Relaxed point defects in TiGeO4 (P2/c)

Each is one defect in a periodic cell, named by the atoms that it adds and removes. Nearby atoms may have rearranged, and its site needn't be the most stable one. Unless it was free, the lattice is the bulk crystal's, which may come from another functional.

One interstitial F atom (FGe16O64Ti16, charge -1), loosely relaxed in r2SCAN:
97
Lattice="8.8868 -5.4001 0.1258 -8.8868 -5.4001 -0.1258 -0.0525 -5.4001 -9.6868" pbc="T T T"
O -1.283 -14.132 -9.37
O -5.704 -8.726 -9.427
O -5.554 -11.457 -9.35
O 3.368 -11.49 -9.259
O -1.11 -11.45 -9.296
O -1.238 -8.708 -9.292
O 3.171 -8.729 -9.297
O -1.069 -6.048 -9.28
Ge -2.315 -12.656 -8.577
Ti -0.054 -15.31 -8.496
Ti 4.389 -9.987 -8.467
Ti -4.478 -9.911 -8.525
Ge 2.176 -12.672 -8.446
Ti -0.038 -9.987 -8.425
Ge -2.222 -7.256 -8.443
Ge 2.175 -7.309 -8.447
O -3.468 -11.449 -7.738
O 1.02 -6.055 -7.671
O 1.168 -14.125 -7.592
O 0.983 -11.49 -7.633
O 5.461 -11.449 -7.597
O -3.254 -8.732 -7.648
O 1.18 -8.728 -7.595
O 5.588 -8.709 -7.601
O -1.308 -12.876 -7.033
O -5.677 -7.529 -7.016
O -5.547 -10.181 -6.92
O -1.234 -7.502 -6.883
O 3.194 -7.51 -6.852
O -1.089 -4.765 -6.885
O -1.086 -10.197 -6.834
O 3.316 -10.202 -6.85
Ge -2.25 -8.966 -6.068
Ge -6.702 -8.949 -6.139
Ti -4.507 -6.291 -6.107
Ti 0.013 -6.27 -6.053
Ti -0.104 -11.844 -5.99
Ge 2.21 -8.979 -6.011
Ge 6.621 -8.909 -6.041
Ti 4.387 -6.281 -5.983
O -3.44 -10.18 -5.312
O 5.381 -10.137 -5.335
O -3.248 -7.501 -5.251
O 1.298 -12.838 -5.205
O 1.015 -10.184 -5.238
O 1.204 -7.518 -5.192
O 0.992 -4.746 -5.225
O 5.617 -7.537 -5.085
O 7.901 -8.359 -4.669
O -5.673 -8.708 -4.572
O -1.243 -8.715 -4.494
O -5.475 -6.022 -4.491
O -1.108 -11.348 -4.429
O 3.222 -8.726 -4.412
O -1.017 -6.111 -4.447
O 3.364 -6.051 -4.375
Ti -4.49 -9.897 -3.666
Ti 0.006 -9.9 -3.666
Ge -6.655 -7.254 -3.722
Ge -2.243 -7.287 -3.667
F -2.238 -4.307 -3.663
Ti 4.606 -9.844 -3.568
Ge 2.17 -7.253 -3.609
Ti -0.202 -4.449 -3.64
Ge 6.644 -7.204 -3.541
O -3.467 -6.109 -2.888
O 1.037 -11.453 -2.83
O -3.241 -8.715 -2.838
O 1.188 -8.709 -2.76
O 0.99 -6.021 -2.842
O 5.508 -5.948 -2.778
O 1.18 -3.327 -2.793
O 5.387 -8.362 -2.414
O -5.689 -7.519 -2.139
O -1.237 -7.501 -2.082
O -5.475 -4.748 -2.107
O -1.216 -2.139 -2.123
O -1.045 -10.181 -2.019
O 3.104 -7.439 -2.001
O 3.389 -4.785 -1.966
O -0.973 -4.739 -1.867
Ge -2.234 -8.966 -1.264
Ti -4.497 -6.273 -1.282
Ge 2.219 -8.951 -1.192
Ti 4.506 -6.443 -1.214
Ti 0.021 -6.297 -1.224
Ge 2.192 -3.581 -1.194
Ge -2.217 -3.51 -1.166
Ti 0.013 -0.883 -1.224
O 1.063 -10.184 -0.413
O -3.25 -7.503 -0.449
O -3.394 -4.767 -0.449
O 1.088 -4.805 -0.354
O 5.489 -4.796 -0.37
O 1.208 -2.112 -0.354
O 1.195 -7.532 -0.314
O -3.176 -2.077 -0.301

One interstitial F atom (FGe16O64Ti16, charge +1), loosely relaxed in r2SCAN:
97
Lattice="8.8868 -5.4001 0.1258 -8.8868 -5.4001 -0.1258 -0.0525 -5.4001 -9.6868" pbc="T T T"
O -5.679 -8.712 -9.378
O -1.26 -14.13 -9.338
O -5.513 -11.462 -9.31
O -1.062 -11.467 -9.269
O -1.218 -8.711 -9.34
O 3.185 -8.725 -9.273
O -1.084 -6.03 -9.285
O 3.367 -11.45 -9.211
Ti -0.027 -15.326 -8.476
Ge -2.231 -12.706 -8.502
Ti -4.445 -9.926 -8.469
Ti -0.001 -9.939 -8.5
Ge -2.217 -7.253 -8.503
Ge 2.191 -12.669 -8.435
Ti 4.409 -9.927 -8.398
Ge 2.168 -7.281 -8.447
O -3.398 -11.516 -7.716
O -3.152 -8.685 -7.676
O 1.007 -6.058 -7.667
O 1.099 -14.045 -7.6
O 5.465 -11.459 -7.588
O 1.028 -11.438 -7.644
O 1.19 -8.729 -7.596
O 5.632 -8.732 -7.499
O -5.97 -10.209 -7.054
O -5.707 -7.538 -6.96
O -1.246 -12.903 -6.887
O 3.203 -7.563 -6.877
O -1.179 -7.445 -6.927
O -1.055 -4.771 -6.852
O -1.058 -10.154 -6.846
O 3.373 -10.202 -6.78
O -4.68 -10.014 -6.472
Ge -6.857 -8.821 -6.092
Ge -2.103 -8.835 -6.102
Ti -4.457 -6.308 -6.109
Ti -0.066 -11.654 -6.049
Ge 2.19 -8.98 -6.009
Ti 4.454 -6.528 -5.999
Ti 0.018 -6.256 -6.007
Ge 6.679 -8.981 -5.933
O 1.03 -10.163 -5.217
O 5.49 -10.196 -5.164
O -3.224 -7.553 -5.239
O 1.242 -7.485 -5.182
O 0.987 -4.736 -5.2
O 1.165 -12.838 -5.117
F -3.058 -10.199 -5.12
O 5.682 -7.536 -5.067
O -5.711 -8.729 -4.548
O -1.163 -8.673 -4.485
O -5.48 -6.063 -4.484
O -1.222 -3.327 -4.465
O -1.026 -11.462 -4.396
O 3.245 -8.715 -4.448
O 3.435 -6.055 -4.4
O -1.061 -6.049 -4.418
Ge -6.663 -7.251 -3.682
Ti -4.527 -9.925 -3.622
Ti 0.016 -9.91 -3.6
Ge -2.227 -7.277 -3.639
Ge 2.242 -7.276 -3.593
Ti -0.028 -4.527 -3.567
Ti 4.46 -9.932 -3.546
Ge 6.69 -7.275 -3.484
O -3.39 -6.055 -2.858
O 1.069 -11.427 -2.784
O -3.227 -8.729 -2.825
O 1.063 -6.051 -2.816
O 1.245 -8.716 -2.747
O 5.676 -8.726 -2.664
O 5.486 -6.048 -2.747
O 1.211 -3.304 -2.734
O -5.647 -7.504 -2.115
O -1.21 -7.516 -2.063
O -5.467 -4.773 -2.061
O -1.041 -10.171 -2.005
O 3.252 -7.498 -2.009
O -1.049 -4.794 -1.98
O 3.395 -4.761 -1.962
O -1.198 -2.112 -2.045
Ge -2.226 -8.958 -1.235
Ge 2.259 -8.949 -1.158
Ti -4.426 -6.29 -1.229
Ti 0.019 -6.338 -1.201
Ge -2.202 -3.565 -1.204
Ge 2.216 -3.529 -1.159
Ti 0.013 -0.882 -1.201
Ti 4.487 -6.34 -1.113
O 1.077 -10.163 -0.381
O -3.21 -7.519 -0.394
O -3.381 -4.765 -0.401
O 1.078 -4.781 -0.4
O 1.249 -7.506 -0.337
O 5.694 -7.506 -0.262
O 5.494 -4.779 -0.329
O 1.226 -2.099 -0.33
